Relaxed structures: Au5HBr4

In Au5HBr4, every Br atom was replaced by Cl or I. Each began in the structure of Au5HBr4, and the atoms and the lattice relaxed within its symmetry.

Au5HBr4 (I4/mmm), unstable to distortion according to a learned potential, relaxed in r2SCAN+D3(BJ):
{"group": "I4/mmm", "cell": {"a": 11.47, "c": 4.077}, "sites": [["Au", "2a", 0, 0, 0], ["Au", "8j", 0, 0.1759, 0.5], ["Br", "8i", 0, 0.3104, 0], ["H", "2b", 0, 0, 0.5]]}

Au5HBr4 (I4/mmm), unstable to distortion according to a learned potential, relaxed in rVV10:
{"group": "I4/mmm", "cell": {"a": 11.484, "c": 4.165}, "sites": [["Au", "2a", 0, 0, 0], ["Au", "8j", 0, 0.1796, 0.5], ["Br", "8i", 0, 0.3162, 0], ["H", "2b", 0, 0, 0.5]]}

Au5HCl4 (I4/mmm), unstable to distortion according to a learned potential, relaxed in r2SCAN+D3(BJ):
{"group": "I4/mmm", "cell": {"a": 10.881, "c": 3.99}, "sites": [["Au", "2a", 0, 0, 0], ["Au", "8j", 0, 0.187, 0.5], ["Cl", "8i", 0, 0.3158, 0], ["H", "2b", 0, 0, 0.5]]}

Au5HCl4 (I4/mmm), unstable to distortion according to a learned potential, relaxed in rVV10:
{"group": "I4/mmm", "cell": {"a": 10.934, "c": 4.073}, "sites": [["Au", "2a", 0, 0, 0], ["Au", "8j", 0, 0.1902, 0.5], ["Cl", "8i", 0, 0.3204, 0], ["H", "2b", 0, 0, 0.5]]}

Au5HI4 (I4/mmm), unstable to distortion according to a learned potential, relaxed in r2SCAN+D3(BJ):
{"group": "I4/mmm", "cell": {"a": 12.108, "c": 4.285}, "sites": [["Au", "2a", 0, 0, 0], ["Au", "8j", 0, 0.1656, 0.5], ["H", "2b", 0, 0, 0.5], ["I", "8i", 0, 0.3002, 0]]}

Au5HI4 (I4/mmm), unstable to distortion according to a learned potential, relaxed in rVV10:
{"group": "I4/mmm", "cell": {"a": 12.068, "c": 4.377}, "sites": [["Au", "2a", 0, 0, 0], ["Au", "8j", 0, 0.1697, 0.5], ["H", "2b", 0, 0, 0.5], ["I", "8i", 0, 0.3068, 0]]}

Au5HCl4 (I4/mmm), held on the lattice of Au5HBr4, relaxed in r2SCAN+D3(BJ):
{"group": "I4/mmm", "cell": {"a": 11.47, "c": 4.077}, "sites": [["Au", "2a", 0, 0, 0], ["Au", "8j", 0, 0.1775, 0.5], ["Cl", "8i", 0, 0.2979, 0], ["H", "2b", 0, 0, 0.5]]}

Au5HCl4 (I4/mmm), held on the lattice of Au5HBr4, relaxed in rVV10:
{"group": "I4/mmm", "cell": {"a": 11.485, "c": 4.165}, "sites": [["Au", "2a", 0, 0, 0], ["Au", "8j", 0, 0.1816, 0.5], ["Cl", "8i", 0, 0.3038, 0], ["H", "2b", 0, 0, 0.5]]}
